Relaxed structures from a DFT study of Ni on Ge's site at the 30° Shockley partial in Ge (Fd-3m)

They can include metastable forms and reference structures, such as a clean host or a free molecule. Learned potentials proposed many of the starting structures, and made any amorphous part.

The defect in the perfect supercell (Ge575Ni, net moment 2 μB), relaxed in r2SCAN:
576
Lattice="20.8635 -19.6703 0 20.8635 19.6703 0 0 0 16.0607" pbc="T T T"
Ge 20.865 -17.214 0.001
Ge 23.182 -16.394 0
Ge 16.228 -13.937 0.001
Ge 23.182 -13.935 0.001
Ge 18.546 -13.117 0.001
Ge 25.499 -13.115 0
Ge 11.591 -10.659 0
Ge 18.545 -10.657 0.001
Ge 25.499 -10.657 0.001
Ge 13.909 -9.838 0.001
Ge 20.863 -9.837 0.001
Ge 27.816 -9.837 -0.001
Ge 13.91 -7.378 0
Ge 20.864 -7.378 0.001
Ge 27.827 -7.38 -0.001
Ge 9.272 -6.559 0
Ge 16.227 -6.558 0
Ge 23.183 -6.559 0.001
Ge 9.273 -4.099 0
Ge 16.228 -4.098 0
Ge 23.185 -4.1 0
Ge 30.152 -4.12 -0.001
Ge 4.637 -3.28 0
Ge 11.591 -3.279 0
Ge 18.546 -3.278 0
Ge 25.504 -3.284 -0.001
Ge 4.637 -0.821 0
Ge 11.591 -0.818 0
Ge 18.546 -0.818 -0.001
Ge 25.503 -0.825 0.001
Ge 39.411 -0.822 0.001
Ge 0.002 -0.002 0.001
Ge 6.955 -0.001 0
Ge 13.909 0.002 -0.001
Ge 20.864 0 0
Ge 27.822 -0.008 0
Ge 34.775 -0.012 0
Ge 6.955 2.459 0
Ge 13.908 2.464 -0.001
Ge 20.863 2.459 0
Ge 27.819 2.451 0.001
Ge 34.774 2.452 0.001
Ge 9.273 3.281 0
Ge 16.224 3.286 -0.002
Ge 23.182 3.277 0
Ge 30.138 3.267 0.001
Ge 37.092 3.272 0.001
Ge 9.273 5.742 -0.001
Ge 23.18 5.736 0
Ge 30.138 5.729 0
Ge 18.542 6.563 -0.001
Ge 25.499 6.554 0.001
Ge 32.455 6.551 0.001
Ge 25.498 9.013 0
Ge 20.858 9.837 0
Ge 27.817 9.831 0
Ge 27.818 12.29 0
Ge 16.19 13.107 -0.002
Ge 23.178 13.112 0
Ge 23.182 15.571 0
Ge 18.547 16.391 0.001
Ge 19.705 -16.394 2.008
Ge 19.705 -13.936 2.009
Ge 26.66 -13.934 2.008
Ge 15.068 -13.118 2.008
Ge 22.023 -13.115 2.008
Ge 15.068 -10.658 2.008
Ge 22.022 -10.656 2.009
Ge 28.981 -10.652 2.006
Ge 17.386 -9.837 2.008
Ge 24.34 -9.837 2.008
Ge 31.297 -9.828 2.001
Ge 10.432 -7.379 2.007
Ge 17.387 -7.377 2.008
Ge 24.343 -7.379 2.008
Ge 31.3 -7.367 1.998
Ge 12.75 -6.559 2.008
Ge 19.705 -6.557 2.008
Ge 26.663 -6.561 2.006
Ge 33.627 -6.569 1.991
Ge 5.796 -4.101 2.008
Ge 12.751 -4.098 2.007
Ge 19.706 -4.097 2.008
Ge 26.665 -4.104 2.007
Ge 33.61 -4.11 2.008
Ge 8.114 -3.28 2.008
Ge 15.068 -3.278 2.007
Ge 22.024 -3.28 2.008
Ge 28.986 -3.29 2.002
Ge 35.929 -3.289 2.002
Ge 1.16 -0.822 2.008
Ge 8.114 -0.82 2.008
Ge 15.068 -0.817 2.007
Ge 22.024 -0.821 2.008
Ge 28.982 -0.831 2.006
Ge 35.934 -0.829 2.009
Ge 3.478 -0.002 2.008
Ge 10.432 0.001 2.007
Ge 17.386 0.003 2.007
Ge 24.343 -0.003 2.007
Ge 31.302 -0.021 2.003
Ge 38.25 -0.004 2.008
Ge 31.3 2.444 2.004
Ge 3.478 2.457 2.008
Ge 10.432 2.461 2.007
Ge 17.385 2.464 2.006
Ge 24.341 2.455 2.008
Ge 38.251 2.454 2.009
Ge 5.795 3.278 2.008
Ge 12.749 3.283 2.006
Ge 19.704 3.281 2.007
Ge 26.66 3.273 2.008
Ge 33.615 3.271 2.008
Ge 12.747 5.745 2.005
Ge 19.702 5.74 2.005
Ge 26.658 5.732 2.008
Ge 33.614 5.732 2.008
Ge 28.977 6.55 2.008
Ge 8.113 6.559 2.007
Ge 15.06 6.575 1.998
Ge 22.021 6.557 2.008
Ge 15.055 9.043 1.992
Ge 22.02 9.015 2.006
Ge 28.977 9.01 2.008
Ge 17.379 9.842 2.004
Ge 24.339 9.833 2.008
Ge 31.295 9.831 2.008
Ge 17.378 12.299 2.002
Ge 24.339 12.292 2.007
Ge 19.7 13.115 2.005
Ge 26.658 13.11 2.008
Ge 19.706 15.572 2.008
Ge 22.024 16.39 2.009
Ge 20.864 -17.214 4.016
Ge 23.182 -16.393 4.016
Ge 16.228 -13.936 4.016
Ge 23.183 -13.935 4.016
Ge 18.546 -13.115 4.016
Ge 25.5 -13.114 4.015
Ge 11.591 -10.659 4.015
Ge 18.546 -10.656 4.016
Ge 25.501 -10.656 4.015
Ge 13.909 -9.838 4.016
Ge 20.863 -9.836 4.016
Ge 27.819 -9.837 4.014
Ge 13.909 -7.378 4.015
Ge 20.864 -7.377 4.016
Ge 27.821 -7.378 4.015
Ge 9.272 -6.56 4.015
Ge 16.227 -6.557 4.016
Ge 23.183 -6.558 4.016
Ge 30.14 -6.562 4.011
Ge 9.273 -4.1 4.015
Ge 16.228 -4.097 4.015
Ge 23.184 -4.1 4.015
Ge 30.14 -4.103 4.015
Ge 37.089 -4.099 4.013
Ge 4.637 -3.281 4.016
Ge 11.591 -3.279 4.015
Ge 18.546 -3.276 4.016
Ge 25.504 -3.283 4.014
Ge 32.457 -3.284 4.016
Ge 4.637 -0.822 4.016
Ge 11.591 -0.819 4.015
Ge 18.545 -0.816 4.015
Ge 25.503 -0.825 4.015
Ge 32.457 -0.827 4.017
Ge 39.41 -0.823 4.016
Ge 0 -0.002 4.016
Ge 6.955 -0.001 4.016
Ge 13.908 0.002 4.014
Ge 20.864 0 4.016
Ge 27.822 -0.008 4.015
Ge 34.775 -0.006 4.015
Ge 6.955 2.458 4.015
Ge 13.908 2.463 4.014
Ge 20.863 2.459 4.015
Ge 27.82 2.451 4.015
Ge 34.775 2.453 4.016
Ge 9.272 3.28 4.015
Ge 16.223 3.287 4.011
Ge 23.182 3.277 4.016
Ge 30.139 3.267 4.014
Ge 37.092 3.275 4.016
Ge 9.273 5.739 4.015
Ge 16.222 5.749 4.009
Ge 23.18 5.735 4.015
Ge 30.139 5.728 4.014
Ge 11.589 6.561 4.014
Ge 18.542 6.561 4.013
Ge 25.499 6.553 4.016
Ge 32.455 6.551 4.016
Ge 11.588 9.02 4.011
Ge 18.54 9.019 4.013
Ge 25.498 9.012 4.015
Ge 13.907 9.839 4.013
Ge 20.86 9.836 4.014
Ge 27.817 9.829 4.016
Ge 13.908 12.295 4.015
Ge 20.861 12.294 4.014
Ge 27.818 12.289 4.015
Ge 16.225 13.112 4.014
Ge 23.181 13.113 4.015
Ge 23.182 15.571 4.016
Ge 18.544 16.389 4.015
Ge 19.705 -16.394 6.023
Ge 19.705 -13.935 6.023
Ge 26.66 -13.934 6.023
Ge 15.069 -13.116 6.024
Ge 22.023 -13.115 6.023
Ge 15.068 -10.657 6.023
Ge 22.023 -10.656 6.023
Ge 28.978 -10.653 6.023
Ge 17.386 -9.836 6.023
Ge 24.341 -9.837 6.023
Ge 10.432 -7.38 6.023
Ge 17.387 -7.377 6.023
Ge 24.342 -7.379 6.023
Ge 31.295 -7.376 6.023
Ge 12.75 -6.559 6.023
Ge 19.705 -6.556 6.023
Ge 26.661 -6.56 6.023
Ge 33.613 -6.558 6.023
Ge 5.796 -4.101 6.023
Ge 12.75 -4.098 6.023
Ge 19.706 -4.097 6.023
Ge 26.662 -4.102 6.024
Ge 33.614 -4.102 6.025
Ge 8.114 -3.28 6.023
Ge 15.068 -3.277 6.023
Ge 22.025 -3.279 6.023
Ge 28.98 -3.285 6.024
Ge 35.933 -3.284 6.024
Ge 1.16 -0.822 6.023
Ge 8.114 -0.821 6.023
Ge 15.068 -0.817 6.023
Ge 22.024 -0.821 6.023
Ge 28.98 -0.826 6.024
Ge 35.932 -0.825 6.024
Ge 3.478 -0.001 6.023
Ge 10.431 0 6.023
Ge 17.384 0.006 6.022
Ge 24.344 -0.004 6.024
Ge 31.297 -0.006 6.025
Ge 38.25 -0.004 6.024
Ge 3.478 2.457 6.023
Ge 10.431 2.459 6.023
Ge 17.383 2.468 6.022
Ge 24.342 2.455 6.023
Ge 31.298 2.452 6.024
Ge 38.251 2.455 6.024
Ge 5.795 3.278 6.023
Ge 12.748 3.281 6.022
Ge 19.703 3.281 6.022
Ge 26.661 3.272 6.024
Ge 33.615 3.273 6.024
Ge 12.747 5.74 6.022
Ge 19.701 5.74 6.022
Ge 26.66 5.731 6.024
Ge 33.615 5.732 6.024
Ge 28.979 6.547 6.024
Ge 8.114 6.558 6.023
Ge 15.065 6.56 6.021
Ge 22.02 6.557 6.023
Ge 15.066 9.018 6.021
Ge 22.019 9.015 6.022
Ge 28.979 9.008 6.024
Ge 10.433 9.835 6.022
Ge 17.383 9.838 6.022
Ge 24.339 9.833 6.023
Ge 31.295 9.83 6.023
Ge 17.386 12.296 6.023
Ge 24.34 12.291 6.023
Ge 19.704 13.114 6.023
Ge 26.658 13.11 6.023
Ge 19.704 15.572 6.023
Ge 22.022 16.39 6.023
Ge 20.864 -17.214 8.031
Ge 23.182 -16.393 8.031
Ge 16.228 -13.936 8.031
Ge 23.183 -13.935 8.03
Ge 18.546 -13.115 8.031
Ge 25.5 -13.114 8.031
Ge 11.591 -10.659 8.032
Ge 18.546 -10.656 8.031
Ge 25.501 -10.656 8.03
Ge 13.909 -9.838 8.031
Ge 20.863 -9.836 8.03
Ge 27.819 -9.837 8.032
Ge 13.909 -7.378 8.031
Ge 20.864 -7.377 8.031
Ge 27.82 -7.378 8.032
Ge 9.272 -6.56 8.031
Ge 16.227 -6.557 8.031
Ge 23.183 -6.558 8.031
Ge 30.139 -6.562 8.034
Ge 9.273 -4.1 8.031
Ge 16.228 -4.097 8.03
Ge 23.184 -4.1 8.031
Ge 30.14 -4.104 8.033
Ge 37.089 -4.1 8.034
Ge 4.637 -3.28 8.03
Ge 11.591 -3.279 8.031
Ge 18.546 -3.276 8.03
Ge 25.504 -3.283 8.033
Ge 32.457 -3.285 8.034
Ge 4.637 -0.822 8.03
Ge 11.591 -0.819 8.03
Ge 18.545 -0.816 8.03
Ge 25.503 -0.825 8.032
Ge 32.457 -0.827 8.033
Ge 39.409 -0.823 8.031
Ge 0 -0.002 8.031
Ge 6.955 -0.001 8.03
Ge 13.908 0.002 8.031
Ge 20.865 0.001 8.03
Ge 27.822 -0.008 8.034
Ge 34.775 -0.006 8.033
Ge 6.955 2.458 8.03
Ge 13.908 2.462 8.031
Ge 20.863 2.459 8.03
Ge 27.82 2.452 8.033
Ge 34.775 2.453 8.031
Ge 9.272 3.28 8.03
Ge 16.224 3.285 8.033
Ge 23.182 3.277 8.031
Ge 30.139 3.266 8.035
Ge 37.092 3.275 8.031
Ge 9.273 5.739 8.031
Ge 16.223 5.747 8.034
Ge 23.18 5.736 8.03
Ge 30.139 5.728 8.034
Ge 11.589 6.561 8.03
Ge 18.542 6.56 8.031
Ge 25.5 6.553 8.031
Ge 32.455 6.551 8.031
Ge 11.588 9.02 8.034
Ge 18.541 9.019 8.032
Ge 25.499 9.012 8.031
Ge 13.907 9.838 8.03
Ge 20.86 9.836 8.031
Ge 27.818 9.83 8.031
Ge 13.908 12.294 8.031
Ge 20.861 12.294 8.031
Ge 27.818 12.29 8.03
Ge 16.225 13.111 8.032
Ge 23.18 13.113 8.031
Ge 23.182 15.571 8.03
Ge 18.544 16.389 8.032
Ge 19.705 -16.394 10.038
Ge 19.705 -13.935 10.038
Ge 26.66 -13.934 10.038
Ge 15.068 -13.118 10.039
Ge 22.023 -13.115 10.038
Ge 15.068 -10.658 10.039
Ge 22.023 -10.656 10.038
Ge 28.981 -10.653 10.04
Ge 17.386 -9.837 10.038
Ge 24.34 -9.837 10.038
Ge 31.297 -9.829 10.044
Ge 10.432 -7.379 10.039
Ge 17.387 -7.377 10.038
Ge 24.343 -7.379 10.039
Ge 31.301 -7.368 10.048
Ge 12.75 -6.558 10.039
Ge 19.705 -6.557 10.038
Ge 26.663 -6.561 10.041
Ge 5.796 -4.101 10.038
Ge 12.75 -4.098 10.038
Ge 19.706 -4.097 10.038
Ge 26.665 -4.104 10.041
Ge 33.611 -4.113 10.043
Ge 8.114 -3.28 10.038
Ge 15.068 -3.278 10.038
Ge 22.025 -3.28 10.039
Ge 28.986 -3.29 10.046
Ge 35.929 -3.289 10.046
Ge 1.16 -0.822 10.038
Ge 8.114 -0.82 10.038
Ge 15.068 -0.818 10.038
Ge 22.024 -0.821 10.038
Ge 28.982 -0.831 10.042
Ge 35.934 -0.829 10.039
Ge 3.478 -0.001 10.038
Ge 10.432 0.001 10.038
Ge 17.385 0.003 10.038
Ge 24.343 -0.003 10.04
Ge 31.303 -0.023 10.048
Ge 38.249 -0.004 10.039
Ge 31.301 2.443 10.045
Ge 3.478 2.457 10.038
Ge 10.432 2.461 10.038
Ge 17.385 2.464 10.039
Ge 24.341 2.456 10.039
Ge 38.251 2.454 10.038
Ge 5.795 3.278 10.038
Ge 12.749 3.283 10.039
Ge 19.704 3.281 10.038
Ge 26.66 3.273 10.04
Ge 33.615 3.27 10.039
Ge 12.748 5.744 10.04
Ge 19.702 5.74 10.039
Ge 26.659 5.732 10.039
Ge 33.614 5.731 10.039
Ge 8.113 6.559 10.038
Ge 15.061 6.572 10.043
Ge 22.021 6.557 10.038
Ge 28.977 6.55 10.04
Ge 15.057 9.038 10.049
Ge 22.02 9.016 10.039
Ge 28.977 9.01 10.039
Ge 17.379 9.841 10.039
Ge 24.339 9.833 10.038
Ge 31.295 9.831 10.039
Ge 17.378 12.298 10.044
Ge 24.339 12.292 10.039
Ge 19.699 13.114 10.04
Ge 26.658 13.11 10.038
Ge 19.705 15.571 10.039
Ge 22.023 16.39 10.038
Ge 33.628 -6.572 10.055
Ge 20.865 -17.214 12.046
Ge 23.182 -16.393 12.046
Ge 16.228 -13.937 12.046
Ge 23.182 -13.935 12.046
Ge 18.545 -13.117 12.046
Ge 25.499 -13.115 12.046
Ge 11.591 -10.659 12.046
Ge 18.545 -10.657 12.046
Ge 25.499 -10.657 12.045
Ge 13.909 -9.838 12.046
Ge 20.863 -9.837 12.046
Ge 27.816 -9.837 12.047
Ge 13.909 -7.378 12.046
Ge 20.864 -7.378 12.046
Ge 27.826 -7.381 12.048
Ge 9.272 -6.559 12.046
Ge 16.227 -6.558 12.046
Ge 23.183 -6.559 12.046
Ge 9.273 -4.099 12.046
Ge 16.228 -4.098 12.046
Ge 23.185 -4.1 12.046
Ge 4.637 -3.28 12.046
Ge 11.591 -3.279 12.046
Ge 18.546 -3.277 12.046
Ge 25.505 -3.284 12.048
Ge 4.637 -0.821 12.045
Ge 11.591 -0.818 12.046
Ge 18.546 -0.817 12.046
Ge 25.503 -0.825 12.046
Ge 39.411 -0.823 12.046
Ge 0.001 -0.002 12.046
Ge 6.955 -0.001 12.046
Ge 13.909 0.002 12.046
Ge 20.865 0 12.046
Ge 27.822 -0.008 12.049
Ge 34.775 -0.012 12.048
Ge 6.955 2.459 12.046
Ge 13.908 2.463 12.046
Ge 20.863 2.459 12.046
Ge 27.819 2.451 12.047
Ge 34.774 2.451 12.047
Ge 9.273 3.281 12.045
Ge 16.224 3.286 12.046
Ge 23.182 3.277 12.046
Ge 30.138 3.267 12.048
Ge 37.092 3.272 12.046
Ge 9.273 5.742 12.046
Ge 16.223 5.748 12.046
Ge 23.18 5.736 12.046
Ge 30.138 5.729 12.047
Ge 11.589 6.567 12.046
Ge 18.542 6.563 12.046
Ge 25.499 6.554 12.046
Ge 32.455 6.551 12.046
Ge 18.538 9.022 12.049
Ge 25.498 9.013 12.046
Ge 20.858 9.837 12.046
Ge 27.817 9.831 12.046
Ge 20.859 12.295 12.047
Ge 27.818 12.291 12.046
Ge 16.187 13.104 12.045
Ge 23.178 13.112 12.046
Ge 23.182 15.571 12.046
Ge 18.545 16.39 12.045
Ge 30.155 -6.581 12.078
Ge 30.152 -4.121 12.051
Ge 37.094 -4.107 12.053
Ge 32.48 -3.332 12.081
Ge 32.467 -0.852 12.06
Ge 11.592 9.031 12.057
Ge 13.895 9.893 12.055
Ge 13.827 12.379 12.162
Ge 19.705 -16.395 14.054
Ge 19.704 -13.936 14.054
Ge 26.658 -13.934 14.053
Ge 15.069 -13.118 14.054
Ge 22.023 -13.116 14.054
Ge 15.068 -10.658 14.054
Ge 22.022 -10.656 14.054
Ge 28.977 -10.652 14.053
Ge 17.386 -9.837 14.054
Ge 24.341 -9.837 14.054
Ge 31.286 -9.804 14.052
Ge 10.432 -7.379 14.053
Ge 17.387 -7.378 14.053
Ge 24.343 -7.379 14.054
Ge 31.44 -7.334 14.053
Ge 12.75 -6.559 14.054
Ge 19.705 -6.557 14.054
Ge 26.664 -6.564 14.054
Ni 33.605 -6.569 14.053
Ge 33.651 -4.264 14.063
Ge 5.796 -4.1 14.053
Ge 12.75 -4.098 14.053
Ge 19.706 -4.098 14.053
Ge 26.668 -4.104 14.054
Ge 8.114 -3.28 14.053
Ge 15.068 -3.278 14.053
Ge 22.025 -3.28 14.054
Ge 28.99 -3.294 14.055
Ge 35.917 -3.297 14.055
Ge 1.16 -0.822 14.053
Ge 8.114 -0.82 14.053
Ge 15.068 -0.817 14.053
Ge 22.024 -0.821 14.053
Ge 28.981 -0.834 14.055
Ge 35.932 -0.829 14.055
Ge 3.478 -0.002 14.053
Ge 10.432 0.001 14.053
Ge 17.386 0.004 14.053
Ge 24.343 -0.004 14.054
Ge 31.301 -0.019 14.055
Ge 38.251 -0.008 14.054
Ge 31.299 2.446 14.055
Ge 3.478 2.457 14.053
Ge 10.432 2.462 14.053
Ge 17.385 2.464 14.053
Ge 24.341 2.455 14.054
Ge 38.25 2.454 14.054
Ge 5.795 3.277 14.053
Ge 12.748 3.283 14.053
Ge 19.704 3.281 14.053
Ge 26.66 3.273 14.054
Ge 33.615 3.27 14.054
Ge 12.748 5.746 14.052
Ge 19.701 5.74 14.053
Ge 26.658 5.732 14.054
Ge 33.614 5.732 14.054
Ge 28.977 6.55 14.054
Ge 8.113 6.558 14.053
Ge 15.061 6.574 14.052
Ge 22.02 6.558 14.053
Ge 15.05 9.041 14.05
Ge 22.019 9.017 14.053
Ge 28.977 9.01 14.054
Ge 17.374 9.848 14.052
Ge 24.338 9.834 14.053
Ge 31.295 9.831 14.054
Ge 17.368 12.308 14.052
Ge 24.339 12.292 14.053
Ge 19.693 13.113 14.053
Ge 26.658 13.111 14.054
Ge 19.704 15.571 14.053
Ge 22.022 16.39 14.053
Ge 13.83 12.388 15.947
Ge 30.156 -6.581 16.028
Ge 32.478 -3.324 16.033
Ge 11.591 9.032 16.048
Ge 13.892 9.898 16.042
Ge 37.096 -4.104 16.055
Ge 32.465 -0.848 16.053
Ge 16.222 5.749 16.057
Ge 11.589 6.567 16.059
Ge 18.538 9.022 16.056
Ge 20.858 12.295 16.059
